Relaxed structures from a DFT study of an O vacancy near the interface of Al2O3 on GaN(0001)

They can include metastable forms and reference structures, such as a clean host or a free molecule. Learned potentials proposed many of the starting structures, and made any amorphous part.

A periodic cell (Al52Ga75H4N75O78), relaxed in HSE06:
284
Lattice="11.4785 0 0 -0.4415 11.47 0 -0.3313 -0.3754 23.6772" pbc="T T T"
N 7.863 5.514 0.042
N 0.79 10.088 0.021
N 8.739 2.462 0.107
N 2.527 4.016 0.068
N 10.953 4.791 0.121
N 4.758 6.288 0.145
N 6.534 0.178 0.233
N 0.333 1.694 0.182
N 1.685 7.068 0.248
N 3.917 9.368 0.165
N 9.137 10.883 0.233
N 10.037 7.836 0.279
N 6.965 8.565 0.273
Ga 5.154 1.496 0.668
Ga 2.156 2.203 0.692
Ga 7.357 3.744 0.668
Ga 4.31 4.486 0.736
Ga 2.543 10.631 0.721
Ga 8.302 0.732 0.835
Ga 10.474 3.014 0.765
Ga 1.225 5.248 0.795
Ga 9.58 6.009 0.804
Ga 6.55 6.733 0.811
Ga 3.482 7.583 0.808
Ga 0.34 8.36 0.821
Ga 10.952 11.34 0.764
Ga 8.713 9.102 0.914
Ga 5.647 9.855 0.864
N 5.185 1.451 2.66
N 2.112 2.209 2.665
N 10.502 2.978 2.717
N 7.397 3.736 2.671
N 4.306 4.502 2.703
N 1.228 5.269 2.738
N 3.438 7.571 2.748
N 2.539 10.627 2.693
N 10.948 11.379 2.716
N 8.29 0.695 2.767
N 9.613 6.022 2.754
N 6.528 6.786 2.755
N 0.352 8.335 2.758
N 8.732 9.1 2.826
N 5.641 9.867 2.786
Ga 3.431 0.941 3.334
Ga 0.353 1.7 3.348
Ga 5.638 3.226 3.326
Ga 6.509 0.2 3.373
Ga 8.727 2.488 3.364
Ga 2.549 3.982 3.354
Ga 10.944 4.753 3.385
Ga 7.845 5.499 3.37
Ga 4.756 6.278 3.366
Ga 1.673 7.05 3.387
Ga 10.064 7.806 3.398
Ga 6.957 8.575 3.41
Ga 3.86 9.363 3.378
Ga 0.792 10.12 3.387
Ga 9.183 10.896 3.404
N 6.519 0.188 5.319
N 3.424 0.938 5.296
N 0.348 1.694 5.309
N 8.74 2.472 5.322
N 5.642 3.229 5.289
N 2.541 3.986 5.314
N 10.944 4.75 5.338
N 7.851 5.518 5.318
N 4.756 6.293 5.316
N 1.664 7.045 5.337
N 10.065 7.809 5.344
N 3.863 9.359 5.326
N 0.783 10.11 5.335
N 9.186 10.887 5.349
N 6.967 8.591 5.351
Ga 5.184 1.452 5.947
Ga 4.314 4.501 5.927
Ga -0.085 -0.081 5.992
Ga 8.289 0.686 5.965
Ga 2.104 2.203 5.969
Ga 10.51 2.963 5.975
Ga 7.406 3.738 5.951
Ga 1.226 5.262 5.985
Ga 9.614 6.024 5.97
Ga 6.531 6.797 5.952
Ga 3.43 7.57 5.956
Ga 0.347 8.325 5.986
Ga 8.747 9.095 5.975
Ga 5.633 9.874 5.959
Ga 2.542 10.633 5.973
N -0.072 -0.094 7.948
N 8.294 0.671 7.916
N 5.175 1.452 7.894
N 2.097 2.201 7.931
N 10.521 2.952 7.937
N 7.414 3.74 7.9
N 4.313 4.511 7.87
N 9.61 6.021 7.918
N 6.542 6.814 7.896
N 3.426 7.575 7.903
N 0.35 8.315 7.939
N 8.767 9.092 7.924
N 5.632 9.883 7.905
N 2.533 10.631 7.922
N 1.218 5.261 7.957
Ga 8.739 2.455 8.539
Ga 5.635 3.235 8.505
Ga 2.571 3.979 8.543
Ga 4.769 6.3 8.49
Ga 6.978 8.618 8.514
Ga 3.864 9.366 8.541
Ga 6.511 0.203 8.555
Ga 3.422 0.934 8.584
Ga 0.351 1.671 8.63
Ga 10.907 4.748 8.579
Ga 7.844 5.528 8.557
Ga 1.677 7.056 8.576
Ga 10.068 7.789 8.584
Ga 0.793 10.085 8.615
Ga 9.196 10.881 8.577
N 5.633 3.256 10.429
N 4.783 6.319 10.412
N 6.991 8.669 10.445
N 6.489 0.248 10.503
N 3.399 0.929 10.54
N 8.742 2.46 10.475
N 2.6 3.977 10.505
N 7.816 5.534 10.518
N 10.073 7.754 10.538
N 3.854 9.377 10.481
N 9.221 10.887 10.524
N 0.347 1.638 10.628
N 10.878 4.745 10.554
N 1.698 7.029 10.558
N 0.806 10.019 10.579
Ga 1.225 5.218 11.008
Ga 10.475 2.931 11.145
Ga 7.392 3.72 11.054
Ga 4.378 4.556 11.073
Ga 6.514 6.872 11.065
Ga 3.492 7.586 11.084
Ga 8.776 9.11 11.09
Ga 5.633 9.922 11.064
Ga 8.283 0.675 11.166
Ga 5.151 1.523 11.168
Ga 2.125 2.217 11.21
Ga 2.542 10.616 11.213
Ga 9.535 6.022 11.271
Ga 0.342 8.237 11.255
Ga -0.507 11.27 11.296
H 8.328 0.643 12.706
O 1.1 5.034 12.84
O 6.59 7.392 12.826
O 4.809 1.933 12.939
O 7.317 3.374 12.878
O 4.755 4.766 12.921
O 3.88 7.5 12.884
O 9.083 8.961 12.919
O 5.331 9.987 12.88
O 1.841 2.466 13.053
O 10.393 3.007 13.081
O 9.035 6.137 13.132
O -0.24 10.707 13.092
O 2.562 10.84 13.101
O 0.234 7.854 13.166
Al 8.145 7.675 13.66
Al 5.602 3.3 13.751
Al 0.507 3.593 13.792
Al 5.297 8.372 13.808
Al 8.72 2.898 13.891
Al 4.025 6.065 13.915
Al 0.842 6.38 13.947
Al 4.171 10.88 13.949
Al 10.576 9.205 14.068
Al 1.132 11.141 14.311
Al 2.832 2.403 14.547
O 8.65 1.326 14.754
O -0.291 5.237 14.827
O 2.432 6.197 14.773
Al 9.337 5.737 14.911
O 6.975 8.612 14.852
O 5.527 0.467 15.018
O 4.12 3.585 15.012
O 5.096 6.85 15.039
O 4.254 9.409 14.981
O 9.651 7.622 15.103
O 0.412 0.785 15.171
O 3.033 0.752 15.236
O 6.657 2.973 15.233
O 8.979 4.018 15.185
O 0.705 9.633 15.24
O 9.444 10.242 15.214
Al 10.14 0.498 15.37
O 1.342 3.149 15.367
Al 7.021 1.163 15.602
O 7.534 5.94 15.661
Al 7.965 9.632 15.939
Al 6.495 7.313 16.12
Al 7.472 4.219 16.295
Al 4.501 0.833 16.511
Al 2.429 6.486 16.527
Al 0.618 1.964 16.638
Al -0.161 5.046 16.629
O 7.259 11.083 16.556
Al 4.361 3.952 16.74
Al 4.068 9.144 16.675
O 10.327 1.435 16.839
O 0.761 6.453 16.922
O 2.568 8.218 16.851
Al 0.972 9.115 16.898
O 9.736 5.825 16.966
Al 9.624 7.607 17.011
O 7.976 8.269 17.084
O 6.153 1.417 17.215
O 3.82 2.363 17.301
O 5.313 8.027 17.332
O 5.935 4.522 17.375
O 3.266 5.223 17.437
O 10.77 8.888 17.449
O -0.027 3.54 17.516
O 3.976 10.746 17.464
O 8.515 3.819 17.783
Al 9.574 2.454 18.031
Al 7.152 0.338 18.092
O 1.487 1.395 18.132
O 1.55 9.863 18.478
O 8.504 1.176 18.739
Al 9.076 5.357 18.696
Al 3.306 2.335 18.99
O 9.702 7.218 19.015
Al 5.226 7.777 19.125
Al 10.243 9.276 19.137
Al 1.507 -0.024 19.211
Al 5.898 4.678 19.195
O 5.918 10.798 19.278
O -0.663 10.999 19.318
Al 0.313 3.461 19.387
O 2.139 3.693 19.363
Al 2.967 5.343 19.372
O 3.763 8.827 19.445
O 8.635 10.053 19.409
Al 4.111 10.665 19.364
O 10.559 2.188 19.519
O 10.716 4.958 19.455
O 4.703 6.081 19.458
O 1.689 6.648 19.467
O 3.394 0.614 19.606
Al 1.963 8.451 19.642
Al 9.832 0.483 19.683
O 4.799 3.323 19.673
O 7.545 5.236 19.706
Al -0.181 6.664 19.813
Al 7.025 9.456 19.766
O 0.123 8.5 20.088
O 1.574 -0.28 21.13
O 6.723 2.111 21.344
O 0.538 3.633 21.315
O 3.066 5.155 21.299
O 3.982 10.652 21.334
O 9.278 0.617 21.406
O 3.407 2.301 21.542
O 5.82 4.777 21.539
O 2.057 8.654 21.467
Al 5.236 2.961 21.553
O 8.954 3.865 21.586
Al 7.6 5.138 21.648
O 10.756 6.316 21.552
O 7.198 9.659 21.579
Al 3.16 0.468 21.66
O 7.967 6.96 21.705
O 4.922 7.678 21.711
O 10.015 9.251 21.727
Al 0.478 9.585 21.746
Al 2.241 3.663 21.849
Al 8.335 2.134 21.895
Al 10.603 4.52 21.912
Al 4.508 5.917 21.949
Al 3.686 9.027 21.976
Al 9.612 7.53 22.127
Al 6.64 8.085 22.114
Al 8.713 10.441 22.071
H -0.02 1.306 22.841
H 6.218 -0.238 22.89
H 1.354 6.72 22.907
N 3.089 0.522 23.644
N 5.259 2.878 23.652

A periodic cell (Al104Ga150H8N150O157, charge +2), relaxed in HSE06:
569
Lattice="11.037 11.47 0 -11.92 11.47 0 -0.3313 -0.3754 23.6772" pbc="T T T"
N 2.539 4.019 0.025
N -4.036 16.989 0.023
N 0.364 21.564 0.042
N -0.539 4.788 0.074
N -3.615 5.505 0.052
N 4.781 6.303 0.058
N -4.499 8.553 0.13
N 0.826 10.12 0.103
N 9.118 10.872 0.104
N 2.99 12.387 0.079
N -3.171 13.916 0.108
N -6.297 14.705 0.087
N 2.093 15.482 0.094
N -0.957 16.244 0.131
N 0.328 1.7 0.167
N 1.692 7.071 0.221
N -1.398 7.843 0.215
N -7.565 9.364 0.157
N 3.926 9.376 0.159
N -2.274 10.87 0.223
N -5.37 11.636 0.219
N -0.092 13.166 0.215
N 8.271 13.927 0.153
N 4.318 17.733 0.176
N 1.242 18.534 0.246
N 6.96 8.595 0.27
N -1.891 19.283 0.307
N 6.084 11.646 0.436
Ga 4.309 4.515 0.729
Ga -8.928 10.634 0.724
Ga -6.762 12.923 0.711
Ga -9.762 13.671 0.674
Ga -4.514 15.219 0.714
Ga 6.922 15.225 0.734
Ga -1.002 22.8 0.714
Ga -1.002 3.015 0.767
Ga 1.221 5.241 0.76
Ga -1.888 6.022 0.783
Ga -4.919 6.765 0.782
Ga 3.497 7.571 0.778
Ga 0.355 8.356 0.833
Ga -2.771 9.076 0.848
Ga -5.804 9.82 0.809
Ga 2.581 10.634 0.81
Ga -0.507 11.36 0.835
Ga -3.599 12.175 0.822
Ga 4.724 12.979 0.787
Ga 1.707 13.692 0.763
Ga -1.44 14.477 0.782
Ga 3.88 15.944 0.764
Ga 0.786 16.722 0.812
Ga -2.324 17.47 0.822
Ga -5.355 18.218 0.78
Ga 3.04 19.051 0.81
Ga -0.103 19.832 0.822
Ga 8.728 9.13 0.895
Ga 7.907 12.16 0.867
Ga 5.641 9.825 0.951
N 2.115 2.209 2.647
N -0.977 2.983 2.713
N 4.306 4.51 2.686
N 1.226 5.265 2.708
N -1.857 6.027 2.732
N -4.94 6.793 2.732
N 6.532 6.784 2.732
N 3.443 7.565 2.725
N -5.823 9.855 2.744
N -8.932 10.631 2.69
N 2.556 10.622 2.748
N 10.938 11.379 2.687
N -6.732 12.911 2.674
N 4.747 12.931 2.74
N 1.674 13.68 2.714
N -1.415 14.443 2.728
N -4.51 15.205 2.685
N 6.958 15.208 2.704
N 3.875 15.963 2.719
N 0.791 16.738 2.748
N 3 19.039 2.745
N 0.36 8.333 2.759
N -2.741 9.089 2.774
N 8.732 9.106 2.815
N 5.637 9.849 2.849
N -0.52 11.379 2.758
N -3.62 12.153 2.751
N 7.866 12.159 2.796
N -2.305 17.484 2.763
N -0.087 19.804 2.756
Ga 0.353 1.694 3.335
Ga 2.547 3.981 3.344
Ga -8.494 12.41 3.339
Ga -6.282 14.696 3.32
Ga -0.532 4.756 3.382
Ga -3.625 5.513 3.372
Ga 4.762 6.279 3.365
Ga 1.679 7.038 3.38
Ga -1.414 7.807 3.392
Ga -4.511 8.576 3.395
Ga 6.973 8.563 3.427
Ga 3.861 9.339 3.423
Ga -7.606 9.365 3.362
Ga 0.798 10.109 3.417
Ga -2.298 10.877 3.399
Ga 9.196 10.89 3.424
Ga -5.403 11.652 3.36
Ga 6.084 11.662 3.409
Ga 2.991 12.413 3.391
Ga -0.089 13.175 3.384
Ga -3.188 13.945 3.371
Ga 8.295 13.954 3.387
Ga 5.205 14.706 3.381
Ga 2.114 15.461 3.38
Ga -0.973 16.222 3.395
Ga -4.073 16.972 3.378
Ga 4.326 17.755 3.359
Ga 1.235 18.525 3.389
Ga -1.854 19.279 3.39
Ga 0.349 21.596 3.37
N 0.347 1.694 5.302
N 2.537 3.985 5.306
N -0.535 4.75 5.336
N -3.621 5.521 5.319
N 4.754 6.288 5.313
N 1.664 7.037 5.33
N -1.413 7.806 5.339
N -4.505 8.592 5.336
N -7.609 9.362 5.311
N -2.294 10.876 5.341
N -5.398 11.654 5.305
N 6.081 11.651 5.349
N -8.499 12.412 5.295
N 2.984 12.403 5.337
N -0.093 13.163 5.33
N -3.182 13.937 5.321
N 8.301 13.941 5.342
N -6.282 14.699 5.279
N 5.208 14.702 5.326
N 2.106 15.46 5.331
N -0.974 16.22 5.341
N -4.073 16.986 5.319
N 4.324 17.765 5.309
N 1.226 18.518 5.333
N -1.856 19.279 5.337
N 0.339 21.583 5.322
N 6.97 8.582 5.364
N 3.861 9.344 5.359
N 0.786 10.099 5.354
N 9.188 10.883 5.363
Ga 4.308 4.495 5.929
Ga -8.044 7.574 5.944
Ga -5.841 9.872 5.95
Ga -6.734 12.92 5.937
Ga -4.519 15.203 5.949
Ga 3.879 15.981 5.942
Ga -0.083 -0.08 5.995
Ga 2.1 2.204 5.971
Ga -0.964 2.964 5.984
Ga -4.063 3.745 5.972
Ga 1.224 5.258 5.991
Ga -1.86 6.024 5.979
Ga -4.942 6.803 5.951
Ga 6.526 6.789 5.961
Ga 3.423 7.553 5.972
Ga 0.347 8.313 5.995
Ga -2.73 9.089 5.979
Ga 8.751 9.09 5.983
Ga 5.635 9.865 5.982
Ga -8.937 10.632 5.959
Ga 2.542 10.623 5.999
Ga -0.53 11.381 5.993
Ga -3.631 12.149 5.959
Ga 7.851 12.152 5.988
Ga 4.75 12.921 5.972
Ga 1.663 13.677 5.985
Ga -1.416 14.436 5.977
Ga 0.785 16.739 5.986
Ga -2.307 17.496 5.965
Ga -0.094 19.798 5.976
N 2.091 2.203 7.939
N -4.061 3.746 7.922
N 4.299 4.503 7.875
N -1.866 6.02 7.932
N -4.932 6.821 7.894
N 6.529 6.803 7.9
N -8.05 7.579 7.89
N 3.41 7.557 7.916
N 0.347 8.304 7.949
N -2.711 9.089 7.927
N -5.844 9.886 7.894
N 5.622 9.876 7.931
N -8.951 10.631 7.907
N 2.531 10.62 7.942
N -0.516 11.369 7.942
N -3.626 12.141 7.907
N 7.842 12.138 7.94
N -6.746 12.921 7.884
N 4.735 12.925 7.914
N 1.657 13.675 7.938
N -1.408 14.428 7.93
N -4.517 15.204 7.896
N 3.879 15.99 7.88
N -2.316 17.492 7.91
N -0.096 19.785 7.928
N -3.159 20.559 7.927
N -0.082 -0.093 7.951
N -0.959 2.954 7.952
N 1.209 5.257 7.965
N 0.776 16.736 7.952
Ga -6.706 6.314 8.487
Ga 4.756 6.289 8.499
Ga -4.502 8.625 8.518
Ga 6.976 8.604 8.513
Ga -7.614 9.371 8.521
Ga -5.408 11.676 8.545
Ga -3.187 13.925 8.531
Ga -6.295 14.7 8.509
Ga 5.193 14.709 8.516
Ga 2.132 15.46 8.532
Ga -4.078 16.99 8.547
Ga 0.346 1.666 8.635
Ga -2.74 2.452 8.552
Ga 2.557 3.981 8.561
Ga -0.572 4.748 8.604
Ga -3.635 5.539 8.569
Ga 1.665 7.043 8.605
Ga -1.413 7.789 8.599
Ga 3.852 9.34 8.558
Ga -10.691 10.084 8.602
Ga 0.783 10.076 8.615
Ga -2.287 10.882 8.571
Ga 9.188 10.874 8.587
Ga 6.058 11.671 8.582
Ga -8.496 12.4 8.57
Ga 2.981 12.399 8.577
Ga -0.101 13.142 8.601
Ga -1.014 16.223 8.567
Ga 1.237 18.533 8.564
Ga -1.855 19.258 8.578
N -6.691 6.339 10.408
N 4.764 6.306 10.418
N 6.985 8.641 10.441
N -4.49 8.687 10.45
N -6.302 14.721 10.441
N 5.189 14.729 10.447
N -2.742 2.449 10.491
N 2.574 3.982 10.532
N -3.668 5.548 10.536
N 3.832 9.331 10.502
N -7.624 9.388 10.456
N -2.26 10.897 10.517
N 9.197 10.874 10.535
N -5.425 11.731 10.49
N 6.008 11.716 10.546
N -8.515 12.391 10.529
N 2.951 12.391 10.529
N -3.18 13.934 10.467
N 2.168 15.458 10.488
N -1.038 16.222 10.538
N -4.101 16.991 10.506
N 1.26 18.505 10.548
N -1.854 19.222 10.527
N 0.339 1.626 10.644
N -0.608 4.744 10.596
N 1.672 7.013 10.598
N -1.412 7.761 10.56
N -10.685 10.016 10.563
N 0.793 10.015 10.58
N -0.108 13.114 10.582
Ga -4.082 3.729 11.043
Ga 6.505 6.841 11.04
Ga 5.624 9.885 11.036
Ga -4.534 15.186 11.042
Ga 0.786 16.693 10.988
Ga 4.362 4.553 11.092
Ga 1.205 5.213 11.086
Ga -4.97 6.896 11.086
Ga 3.468 7.539 11.141
Ga -7.987 7.607 11.066
Ga -2.705 9.127 11.091
Ga 8.76 9.089 11.097
Ga -5.856 9.945 11.06
Ga 1.665 13.69 11.132
Ga -1.442 14.411 11.115
Ga 3.938 16.049 11.063
Ga 2.13 2.197 11.183
Ga -1.011 2.922 11.153
Ga -8.947 10.605 11.188
Ga 2.533 10.604 11.186
Ga 7.822 12.133 11.18
Ga -3.636 12.153 11.162
Ga -6.77 12.982 11.17
Ga 4.661 13.018 11.189
Ga -0.108 19.704 11.236
Ga -1.954 6.035 11.296
Ga 0.332 8.241 11.285
Ga -12.004 11.246 11.293
Ga -0.509 11.294 11.264
Ga -2.382 17.49 11.259
H -3.581 12.131 12.704
H 7.85 12.092 12.72
O 6.547 7.276 12.82
O -4.884 7.461 12.839
O 5.338 9.831 12.844
O 0.678 16.484 12.82
O -7.587 7.574 12.867
O -2.371 9.021 12.93
O -6.188 10.08 12.866
O -4.6 14.83 12.871
O 6.891 14.864 12.871
O -7.196 16.196 12.931
O 4.372 16.334 12.899
O -2.906 20.368 12.924
O 1.911 2.443 13.039
O 1.065 5.042 12.965
O 3.766 7.32 12.962
O -7.103 13.341 12.977
O 4.196 13.594 12.954
O 1.377 13.882 12.961
O -1.057 3.005 13.115
O -8.971 10.801 13.065
O -0.214 10.789 13.073
O 2.593 10.852 13.07
O -1.496 14.484 13.053
O -2.87 17.582 13.122
O -0.24 19.29 13.13
O -0.74 22.11 13.086
O -2.437 6.194 13.165
O 0.238 7.902 13.231
Al 0.586 3.47 13.745
Al -3.328 7.75 13.674
Al -6.306 14.765 13.729
Al 5.192 14.871 13.729
Al -3.836 19.068 13.663
Al 5.249 8.199 13.771
Al -6.198 8.483 13.795
Al -3.156 14.388 13.842
Al 0.123 15.024 13.751
Al -2.75 2.927 13.918
Al 4.202 10.739 13.868
Al -7.367 11.012 13.945
Al 3.616 17.614 13.887
Al 0.415 17.843 13.904
Al -0.875 9.324 14.042
Al 3.911 5.9 14.086
Al 0.845 6.427 14.055
Al -1.405 20.591 14.069
Al -10.382 11.009 14.276
Al 1.162 11.266 14.269
Al 2.562 13.907 14.301
Al -9.034 13.835 14.56
O 8.24 12.794 14.738
O 2.01 17.692 14.722
O 6.904 8.542 14.846
O 5.107 11.895 14.844
O -3.241 12.85 14.758
O -0.695 16.75 14.843
Al -2.17 5.818 14.944
O -4.521 8.689 14.85
O 4.181 9.282 14.867
Al -2.536 17.218 14.893
O -7.238 9.5 14.967
O -6.312 11.941 15.034
O -7.823 15.142 14.999
O 3.742 15.129 14.976
O 0.444 0.713 15.143
O -0.309 5.53 15.094
O 2.321 6.192 15.065
O 5.067 6.764 15.084
O -6.408 6.941 15.055
O -8.779 12.142 15.147
O -0.01 12.355 15.145
O -2.921 15.5 15.144
O -2.307 19.096 15.119
O -2.484 4.081 15.19
O -1.963 7.677 15.18
O 0.727 9.787 15.244
O 9.393 10.199 15.185
O -2 10.317 15.213
O 2.61 12.309 15.152
O 6.256 14.42 15.176
O -5.291 14.472 15.244
O 0.199 20.989 15.234
Al 9.717 11.902 15.315
O 1.043 14.652 15.263
O 1.336 3.085 15.35
Al -1.744 12.05 15.376
Al 6.593 12.577 15.504
Al -4.857 12.685 15.607
O -4.355 17.428 15.606
O -4 5.951 15.717
Al 7.925 9.556 15.899
Al -3.495 9.696 15.911
Al 6.457 7.259 16.143
Al -4.997 7.381 16.117
Al -4.394 15.716 16.235
Al -4.053 4.204 16.264
Al 4.057 12.359 16.317
Al 3.934 9.042 16.511
O 7.205 11.004 16.508
Al -7.354 12.261 16.486
Al 2.024 18.021 16.453
Al 0.592 1.912 16.591
Al -7.401 9.183 16.646
O -4.161 11.155 16.559
Al 0.274 13.559 16.576
Al -0.534 16.66 16.634
Al 3.844 15.46 16.698
O -1.148 1.34 16.803
Al -0.298 5.052 16.8
O -8.85 8.24 16.829
O 2.379 8.227 16.85
O -1.524 13.012 16.833
Al -7.449 15.374 16.75
O 0.308 18.191 16.811
Al 2.281 6.425 16.905
Al 0.929 9.326 16.91
Al 0.44 20.349 16.877
O -2.16 17.293 16.961
O -1.866 5.866 17.113
Al -1.981 7.675 17.094
O 7.865 8.222 17.097
O -3.591 8.384 17.116
O 5.694 12.827 17.084
O -8.112 13.77 17.143
Al -2.39 19.064 17.069
O 3.91 10.721 17.17
O -5.744 12.926 17.244
O 3.4 13.844 17.263
O -5.876 16.043 17.325
O 3.381 5.152 17.445
O 5.132 7.997 17.369
O -6.176 8.054 17.364
O -0.706 8.911 17.432
O 5.435 15.946 17.365
O 2.736 16.714 17.398
O -0.137 3.458 17.502
O -7.466 10.752 17.491
O -0.244 15.149 17.465
O -1.276 20.371 17.485
O -3.041 3.693 17.736
O 0.702 6.156 17.722
O -3.376 15.283 17.757
Al -1.911 2.362 17.981
Al 6.68 11.758 18.013
Al -2.383 13.896 18.042
Al -4.754 11.822 18.086
O -10.378 12.843 18.061
O 1.081 12.932 18.146
O -9.965 9.778 18.441
O 1.661 10.01 18.491
Al -2.585 5.173 18.677
O 8.04 12.545 18.708
Al -2.803 16.796 18.701
O -3.402 12.634 18.781
Al -8.791 13.74 18.77
Al 4.454 7.542 18.931
Al 3.92 10.754 18.921
Al 2.882 13.794 18.94
O -1.902 7.383 19.047
O -2.278 18.617 19.018
O 2.753 6.922 19.134
Al -6.427 7.665 19.071
Al -5.898 16.103 19.135
Al -1.152 9.209 19.195
Al -10.393 11.388 19.151
Al 5.397 16.057 19.173
Al -1.701 20.826 19.183
O -1.082 22.531 19.183
O 2.048 3.641 19.323
Al 3.313 5.036 19.342
O -5.529 10.755 19.251
O 5.637 11.134 19.296
Al 1.102 11.549 19.274
Al -0.076 14.935 19.333
O -7.373 15.048 19.304
Al 0.244 3.427 19.385
O -2.728 10.132 19.36
Al -7.363 10.649 19.369
O -0.553 10.955 19.419
O 1.764 15.152 19.389
O -1.165 16.408 19.434
Al 2.449 16.829 19.381
O 4.191 17.443 19.422
O -0.965 2.151 19.501
O -0.969 4.861 19.451
Al -0.376 6.573 19.535
O -7.744 8.8 19.464
O -1.306 13.653 19.454
O 1.184 18.115 19.453
O 5.022 6.055 19.599
Al 2.041 8.525 19.604
O 3.85 9.105 19.559
O -8.538 12.089 19.578
O 2.959 12.088 19.595
O -4.022 5.141 19.717
Al -2.013 11.937 19.67
Al 9.389 11.919 19.711
O 4.458 14.623 19.727
Al 1.467 19.919 19.651
O 0.32 8.188 19.771
Al -4.303 9.627 19.808
O -4.292 16.62 19.752
Al -0.69 18.138 19.839
O -4.983 8.062 19.93
O 8.769 10.139 19.914
O -0.373 19.965 20.091
Al 5.85 11.323 21.013
O -10.341 11.165 21.097
O 3.102 5.143 21.223
O 1.188 11.318 21.238
O 0.524 3.624 21.283
O -7.497 10.623 21.302
O -5.21 13.528 21.345
O 0.106 15.084 21.304
O 2.604 16.622 21.316
O -0.689 6.271 21.419
O 2.071 8.84 21.421
O -2.56 12.097 21.4
O 8.835 12.158 21.437
O -9.454 8.631 21.468
O 6.169 13.062 21.451
O -2.619 3.786 21.586
O 4.951 7.765 21.619
O -1.261 9.244 21.592
O -4.12 9.689 21.587
O 4.195 10.856 21.618
Al -8.744 11.939 21.627
O -8.389 13.8 21.553
O 2.975 13.774 21.607
Al 4.763 14.359 21.616
O -2.961 15.296 21.601
O -6.087 16.12 21.568
O 5.367 16.144 21.584
O -1.235 17.741 21.555
Al -3.897 5.13 21.704
O -3.428 6.892 21.706
O -6.629 7.613 21.737
O 6.856 9.985 21.677
Al -4.312 16.608 21.656
O -4.029 18.548 21.673
Al 2.264 3.659 21.799
Al 4.576 5.926 21.83
Al 8.696 10.38 21.795
Al 2.734 12.011 21.847
Al 0.027 21.04 21.787
Al -0.909 4.496 21.862
Al -4.821 8.051 21.872
Al 0.566 9.748 21.912
Al -3.575 13.581 21.898
Al -6.62 14.367 21.867
Al 1.785 15.14 21.883
Al -1.316 15.949 21.923
O -1.852 20.652 21.856
Al -7.815 8.987 21.971
Al 3.732 9.1 21.978
Al 7.893 13.548 21.983
Al 4.05 17.343 22
Al -1.783 7.49 22.057
Al 6.614 8.25 22.117
Al -2.623 10.45 22.076
Al -2.338 18.976 22.163
H -0.035 1.323 22.826
H 1.337 6.711 22.88
H -5.689 11.24 22.877
H -0.435 12.778 22.874
H 0.915 18.184 22.906
H 5.755 11.141 23.12
N -8.818 11.995 23.621
N 4.846 14.318 23.662
